Relaxed crystal structures

Hg2CdO2(SO4) (P-1), relaxed in PBE:
{"group": "P-1", "cell": {"a": 6.832, "b": 7.324, "c": 7.65, "alpha": 73.44, "beta": 67.36, "gamma": 64.02}, "sites": [["Hg", "2i", 0.1572, 0.3599, 0.2903], ["Hg", "2i", 0.3407, 0.6379, 0.7099], ["Cd", "2i", 0.3303, 0.1286, 0.7266], ["S", "2i", 0.209, 0.8661, 0.1888], ["O", "2i", 0.0326, 0.1001, 0.6844], ["O", "2i", 0.1478, 0.4723, 0.7588], ["O", "2i", 0.2149, 0.0612, 0.0571], ["O", "2i", 0.3001, 0.6924, 0.081], ["O", "2i", 0.3474, 0.8189, 0.3204], ["O", "2i", 0.451, 0.1991, 0.3665]]}

HgSO4 (Pmn21), relaxed in PBE:
{"group": "Pmn2_1", "cell": {"a": 6.54, "b": 5.053, "c": 5.079}, "sites": [["Hg", "2a", 0, 0.7983, 0.05], ["S", "2a", 0, 0.3156, 0.5581], ["O", "2a", 0, 0.5999, 0.4841], ["O", "2a", 0, 0.2911, 0.8485], ["O", "4b", 0.1796, 0.1699, 0.4346]]}

MgSO4 (Pc), relaxed in PBE:
{"group": "Pn", "cell": {"a": 7.466, "b": 5.376, "c": 5.297, "beta": 89.86}, "sites": [["Mg", "2a", 0.875, 0.7108, 0.5], ["S", "2a", 0.1254, 0.7895, 0.0011], ["O", "2a", 0.1819, 0.0498, 0.9508], ["O", "2a", 0.0777, 0.7602, 0.2724], ["O", "2a", 0.9657, 0.7309, 0.8447], ["O", "2a", 0.2759, 0.6193, 0.9373]]}

ZnSO4 (Pc), relaxed in PBE:
{"group": "Pn", "cell": {"a": 7.108, "b": 5.195, "c": 5.112, "beta": 90.05}, "sites": [["Zn", "2a", 0.875, 0.6993, 0.5], ["S", "2a", 0.125, 0.8023, 0.0033], ["O", "2a", 0.1563, 0.0789, 0.9362], ["O", "2a", 0.1005, 0.7694, 0.2918], ["O", "2a", 0.9496, 0.7125, 0.8707], ["O", "2a", 0.2935, 0.6531, 0.916]]}
